Relaxed surfaces of HfN (Fm-3m)

Miller indices refer to the conventional cell with roughly a = 4.5 Å. A slab's termination, or an adsorbate's site, needn't be the most stable one. Unless it was free, the lattice is the bulk crystal's, which may come from another functional.

A (100) slab with C added as an adsorbate (CHf16N16), relaxed in RPBE with the first 16 atoms held:
33
Lattice="6.4687 0 0 0 6.4687 0 0 0 21.8611" pbc="T T F"
N 1.617 1.617 6.189
N 4.852 1.617 6.189
N 1.617 4.852 6.189
N 4.852 4.852 6.189
Hf 0 0 6.358
Hf 3.234 0 6.358
Hf 0 3.234 6.358
Hf 3.234 3.234 6.358
N 0 0 8.508
N 3.234 0 8.508
N 0 3.234 8.508
N 3.234 3.234 8.508
Hf 1.617 1.617 8.56
Hf 4.852 1.617 8.56
Hf 1.617 4.852 8.56
Hf 4.852 4.852 8.56
Hf 0 0 10.726
Hf 3.235 3.235 10.75
Hf 3.235 0 10.769
Hf 0 3.235 10.769
N 1.634 1.634 10.93
N 4.836 1.634 10.931
N 1.634 4.836 10.931
N 4.835 4.835 10.931
N 0 0 12.768
N 3.235 0.001 13.102
Hf 1.586 1.586 13.13
Hf 4.883 1.587 13.13
N 0.001 3.235 13.102
Hf 1.587 4.883 13.13
Hf 4.883 4.883 13.13
N 3.234 3.234 13.211
C 0 0 14.206
